Relaxed structures from a DFT study of PF adsorbed on Si-terminated PtSi(011) (axes b < a < c)

They can include metastable forms and reference structures, such as a clean host or a free molecule. Learned potentials proposed many of the starting structures, and made any amorphous part.

A slab (FPPt48Si48), relaxed in rev-vdW-DF2 with the first 48 atoms held:
98
Lattice="13.2958 0 0 -5.9615 11.8844 0 0 0 25" pbc="T T F"
Si 6.135 1.099 6
Si 12.101 1.52 6
Si 1.321 4.07 6
Si 7.286 4.491 6
Si -3.494 7.041 6
Si 2.472 7.462 6
Si 4.988 10.012 6
Si -2.342 10.433 6
Pt 3.877 0.831 6.859
Pt 8.06 2.352 6.859
Pt -0.938 3.802 6.859
Pt 3.245 5.323 6.859
Pt 7.544 6.773 6.859
Pt -1.569 8.294 6.859
Pt 2.729 9.744 6.859
Pt 6.912 11.265 6.859
Pt 10.164 0.376 7.21
Pt 1.167 1.826 7.21
Pt 5.35 3.347 7.21
Pt 9.648 4.797 7.21
Pt 0.535 6.318 7.21
Pt 4.834 7.768 7.21
Pt -4.279 9.289 7.21
Pt 0.019 10.739 7.21
Si 7.906 0.108 8.069
Si 10.422 2.658 8.069
Si 3.091 3.079 8.069
Si 5.607 5.629 8.069
Si -1.723 6.051 8.069
Si 0.793 8.601 8.069
Si 6.758 9.022 8.069
Si -4.021 11.572 8.069
Si 4.608 0.151 9.099
Si 7.124 2.701 9.099
Si -0.206 3.122 9.099
Si 2.31 5.672 9.099
Si 8.275 6.093 9.099
Si -2.505 8.643 9.099
Si 3.461 9.065 9.099
Si 5.977 11.615 9.099
Pt 0.567 0.984 9.958
Pt 4.866 2.433 9.958
Pt 9.049 3.955 9.958
Pt 0.051 5.405 9.958
Pt 4.234 6.926 9.958
Pt 8.533 8.376 9.958
Pt -0.58 9.897 9.958
Pt 3.719 11.347 9.958
Pt 6.958 0.473 10.26
Pt 11.176 1.968 10.264
Pt 2.135 3.451 10.269
Pt 6.36 4.932 10.287
Pt -2.675 6.419 10.265
Pt 1.548 7.913 10.267
Pt 5.801 9.381 10.253
Pt -3.286 10.878 10.252
Si 2.874 1.297 11.081
Si 8.946 1.64 11.123
Si -1.976 4.275 11.117
Si 4.127 4.625 11.115
Si 6.512 7.245 11.13
Si -0.683 7.579 11.121
Si 1.704 10.213 11.12
Si 7.771 10.555 11.14
Si -0.454 1.241 12.28
Si 5.551 1.635 12.276
Si 8.037 4.199 12.295
Si 0.713 4.636 12.276
Si 3.25 7.194 12.282
Si 9.189 7.581 12.293
Si -1.568 10.121 12.275
Si 4.407 10.575 12.301
Pt 1.54 2.446 13.008
Pt 10.022 5.405 13.043
Pt 0.916 6.935 13.046
Pt 5.228 8.399 13.048
Pt -3.919 9.888 13.037
Pt 0.426 11.33 13.026
Pt 10.535 0.998 13.059
Pt 5.713 3.923 13.117
Pt 3.611 0.388 13.164
Pt 7.841 1.909 13.205
Pt -1.241 3.419 13.197
Pt 3.027 4.927 13.195
Pt 7.229 6.355 13.21
Pt -1.794 7.844 13.2
Pt 2.448 9.347 13.204
Pt 6.699 10.85 13.267
Si 1.336 0.216 14.116
Si 3.778 2.752 14.075
Si 9.776 3.16 14.173
Si -0.994 5.701 14.17
Si 4.96 6.151 14.189
Si 7.483 8.651 14.165
Si 0.154 9.086 14.15
Si 2.675 11.639 14.172
P 3.003 1.168 15.578
F 4.031 0.385 16.567

A slab (FPPt48Si48), relaxed in rev-vdW-DF2 with the first 48 atoms held:
98
Lattice="13.2958 0 0 -5.9615 11.8844 0 0 0 25" pbc="T T F"
Si 6.135 1.099 6
Si 12.101 1.52 6
Si 1.321 4.07 6
Si 7.286 4.491 6
Si -3.494 7.041 6
Si 2.472 7.462 6
Si 4.988 10.012 6
Si -2.342 10.433 6
Pt 3.877 0.831 6.859
Pt 8.06 2.352 6.859
Pt -0.938 3.802 6.859
Pt 3.245 5.323 6.859
Pt 7.544 6.773 6.859
Pt -1.569 8.294 6.859
Pt 2.729 9.744 6.859
Pt 6.912 11.265 6.859
Pt 10.164 0.376 7.21
Pt 1.167 1.826 7.21
Pt 5.35 3.347 7.21
Pt 9.648 4.797 7.21
Pt 0.535 6.318 7.21
Pt 4.834 7.768 7.21
Pt -4.279 9.289 7.21
Pt 0.019 10.739 7.21
Si 7.906 0.108 8.069
Si 10.422 2.658 8.069
Si 3.091 3.079 8.069
Si 5.607 5.629 8.069
Si -1.723 6.051 8.069
Si 0.793 8.601 8.069
Si 6.758 9.022 8.069
Si -4.021 11.572 8.069
Si 4.608 0.151 9.099
Si 7.124 2.701 9.099
Si -0.206 3.122 9.099
Si 2.31 5.672 9.099
Si 8.275 6.093 9.099
Si -2.505 8.643 9.099
Si 3.461 9.065 9.099
Si 5.977 11.615 9.099
Pt 0.567 0.984 9.958
Pt 4.866 2.433 9.958
Pt 9.049 3.955 9.958
Pt 0.051 5.405 9.958
Pt 4.234 6.926 9.958
Pt 8.533 8.376 9.958
Pt -0.58 9.897 9.958
Pt 3.719 11.347 9.958
Pt 6.955 0.453 10.251
Pt 11.183 1.97 10.268
Pt 2.138 3.446 10.267
Pt 6.358 4.945 10.261
Pt -2.684 6.41 10.287
Pt 1.544 7.905 10.253
Pt 5.803 9.386 10.264
Pt -3.266 10.886 10.266
Si 2.84 1.302 11.121
Si 8.924 1.665 11.076
Si -1.958 4.277 11.115
Si 4.123 4.617 11.119
Si 6.51 7.246 11.124
Si -0.685 7.583 11.13
Si 1.71 10.192 11.14
Si 7.801 10.549 11.117
Si -0.416 1.228 12.275
Si 5.507 1.649 12.274
Si 8.026 4.21 12.275
Si 0.731 4.644 12.282
Si 3.235 7.194 12.301
Si 9.204 7.579 12.296
Si -1.585 10.124 12.293
Si 4.406 10.547 12.28
Pt 10.55 0.985 13.001
Pt 1.547 2.44 13.047
Pt 5.694 3.973 13.029
Pt 0.922 6.953 13.048
Pt -3.904 9.893 13.043
Pt 0.392 11.327 13.035
Pt 9.999 5.376 13.12
Pt 5.221 8.376 13.06
Pt 3.575 0.426 13.199
Pt 7.783 1.914 13.159
Pt -1.194 3.427 13.194
Pt 3.015 4.891 13.203
Pt 7.244 6.378 13.206
Pt -1.803 7.823 13.21
Pt 6.706 10.819 13.197
Pt 2.453 9.367 13.27
Si 9.82 3.118 14.069
Si 2.687 11.692 14.112
Si 1.3 0.18 14.169
Si 3.81 2.724 14.15
Si -0.967 5.705 14.19
Si 4.961 6.122 14.172
Si 7.496 8.668 14.174
Si 0.135 9.08 14.165
P 8.762 1.716 15.578
F 7.598 2.281 16.566

A slab (FPPt48Si48), relaxed in rev-vdW-DF2 with the first 48 atoms held:
98
Lattice="13.2958 0 0 -5.9615 11.8844 0 0 0 25" pbc="T T F"
Si 6.135 1.099 6
Si 12.101 1.52 6
Si 1.321 4.07 6
Si 7.286 4.491 6
Si -3.494 7.041 6
Si 2.472 7.462 6
Si 4.988 10.012 6
Si -2.342 10.433 6
Pt 3.877 0.831 6.859
Pt 8.06 2.352 6.859
Pt -0.938 3.802 6.859
Pt 3.245 5.323 6.859
Pt 7.544 6.773 6.859
Pt -1.569 8.294 6.859
Pt 2.729 9.744 6.859
Pt 6.912 11.265 6.859
Pt 10.164 0.376 7.21
Pt 1.167 1.826 7.21
Pt 5.35 3.347 7.21
Pt 9.648 4.797 7.21
Pt 0.535 6.318 7.21
Pt 4.834 7.768 7.21
Pt -4.279 9.289 7.21
Pt 0.019 10.739 7.21
Si 7.906 0.108 8.069
Si 10.422 2.658 8.069
Si 3.091 3.079 8.069
Si 5.607 5.629 8.069
Si -1.723 6.051 8.069
Si 0.793 8.601 8.069
Si 6.758 9.022 8.069
Si -4.021 11.572 8.069
Si 4.608 0.151 9.099
Si 7.124 2.701 9.099
Si -0.206 3.122 9.099
Si 2.31 5.672 9.099
Si 8.275 6.093 9.099
Si -2.505 8.643 9.099
Si 3.461 9.065 9.099
Si 5.977 11.615 9.099
Pt 0.567 0.984 9.958
Pt 4.866 2.433 9.958
Pt 9.049 3.955 9.958
Pt 0.051 5.405 9.958
Pt 4.234 6.926 9.958
Pt 8.533 8.376 9.958
Pt -0.58 9.897 9.958
Pt 3.719 11.347 9.958
Pt 6.951 0.473 10.257
Pt 11.173 1.958 10.259
Pt 2.141 3.447 10.262
Pt 6.359 4.936 10.254
Pt -2.687 6.4 10.323
Pt 1.54 7.911 10.258
Pt 5.803 9.394 10.267
Pt -3.269 10.886 10.27
Si 2.847 1.304 11.119
Si 8.933 1.64 11.108
Si -1.927 4.258 11.099
Si 4.132 4.612 11.12
Si 6.505 7.248 11.1
Si -0.686 7.584 11.137
Si 1.699 10.214 11.12
Si 7.796 10.555 11.122
Si -0.429 1.237 12.276
Si 5.536 1.665 12.287
Si 8.048 4.225 12.278
Si 0.738 4.626 12.282
Si 3.239 7.176 12.293
Si 9.203 7.631 12.273
Si -1.566 10.158 12.3
Si 4.376 10.562 12.288
Pt 1.554 2.436 13.038
Pt 5.733 3.962 13.049
Pt 0.92 6.935 13.048
Pt 0.414 11.38 13.035
Pt 10.543 0.966 13.063
Pt 10.004 5.49 13.081
Pt 5.204 8.394 13.052
Pt -3.9 9.92 13.051
Pt 3.585 0.44 13.201
Pt 7.857 1.928 13.221
Pt -1.225 3.413 13.195
Pt 3.033 4.875 13.203
Pt 7.213 6.403 13.173
Pt -1.768 7.885 13.223
Pt 2.428 9.348 13.203
Pt 6.689 10.838 13.201
Si 9.819 3.073 14.107
Si 1.299 0.193 14.161
Si 3.823 2.728 14.17
Si -0.969 5.694 14.166
Si 4.955 6.128 14.168
Si 7.481 8.687 14.157
Si 0.165 9.119 14.18
Si 2.662 11.626 14.176
P 9.92 4.856 15.487
F 8.406 5.185 16.015

A slab (FPPt48Si48), relaxed in rev-vdW-DF2 with the first 48 atoms held:
98
Lattice="13.2958 0 0 -5.9615 11.8844 0 0 0 25" pbc="T T F"
Si 6.135 1.099 6
Si 12.101 1.52 6
Si 1.321 4.07 6
Si 7.286 4.491 6
Si -3.494 7.041 6
Si 2.472 7.462 6
Si 4.988 10.012 6
Si -2.342 10.433 6
Pt 3.877 0.831 6.859
Pt 8.06 2.352 6.859
Pt -0.938 3.802 6.859
Pt 3.245 5.323 6.859
Pt 7.544 6.773 6.859
Pt -1.569 8.294 6.859
Pt 2.729 9.744 6.859
Pt 6.912 11.265 6.859
Pt 10.164 0.376 7.21
Pt 1.167 1.826 7.21
Pt 5.35 3.347 7.21
Pt 9.648 4.797 7.21
Pt 0.535 6.318 7.21
Pt 4.834 7.768 7.21
Pt -4.279 9.289 7.21
Pt 0.019 10.739 7.21
Si 7.906 0.108 8.069
Si 10.422 2.658 8.069
Si 3.091 3.079 8.069
Si 5.607 5.629 8.069
Si -1.723 6.051 8.069
Si 0.793 8.601 8.069
Si 6.758 9.022 8.069
Si -4.021 11.572 8.069
Si 4.608 0.151 9.099
Si 7.124 2.701 9.099
Si -0.206 3.122 9.099
Si 2.31 5.672 9.099
Si 8.275 6.093 9.099
Si -2.505 8.643 9.099
Si 3.461 9.065 9.099
Si 5.977 11.615 9.099
Pt 0.567 0.984 9.958
Pt 4.866 2.433 9.958
Pt 9.049 3.955 9.958
Pt 0.051 5.405 9.958
Pt 4.234 6.926 9.958
Pt 8.533 8.376 9.958
Pt -0.58 9.897 9.958
Pt 3.719 11.347 9.958
Pt 6.964 0.47 10.268
Pt 11.166 1.974 10.271
Pt 2.138 3.445 10.279
Pt 6.352 4.938 10.287
Pt -2.67 6.414 10.275
Pt 1.55 7.91 10.255
Pt 5.808 9.388 10.261
Pt -3.266 10.884 10.262
Si 2.838 1.297 11.121
Si -1.958 4.271 11.119
Si 4.099 4.649 11.117
Si 6.516 7.247 11.126
Si -0.676 7.583 11.126
Si 1.717 10.207 11.117
Si 7.8 10.555 11.123
Si 8.934 1.641 11.193
Si 5.561 1.596 12.191
Si -0.416 1.226 12.295
Si 8.125 4.217 12.261
Si 0.759 4.624 12.279
Si 3.258 7.165 12.304
Si 9.229 7.604 12.3
Si -1.564 10.139 12.293
Si 4.406 10.572 12.288
Pt 5.834 3.95 12.967
Pt 0.94 6.929 13.036
Pt 5.238 8.377 13.043
Pt -3.877 9.922 13.031
Pt 0.425 11.33 13.016
Pt 10.549 1.002 13.064
Pt 1.552 2.424 13.07
Pt 10.066 5.411 13.064
Pt 3.609 0.458 13.207
Pt -1.188 3.411 13.195
Pt 7.284 6.397 13.201
Pt -1.766 7.845 13.213
Pt 2.46 9.347 13.201
Pt 6.703 10.824 13.205
Pt 3.071 4.864 13.251
Pt 7.855 1.91 13.39
Si 1.315 0.163 14.18
Si 3.829 2.722 14.168
Si 9.864 3.191 14.2
Si -0.945 5.704 14.186
Si 4.999 6.133 14.163
Si 7.515 8.689 14.188
Si 0.175 9.094 14.159
Si 2.734 11.603 14.214
P 6.083 2.687 15.026
F 6.392 3.818 16.153
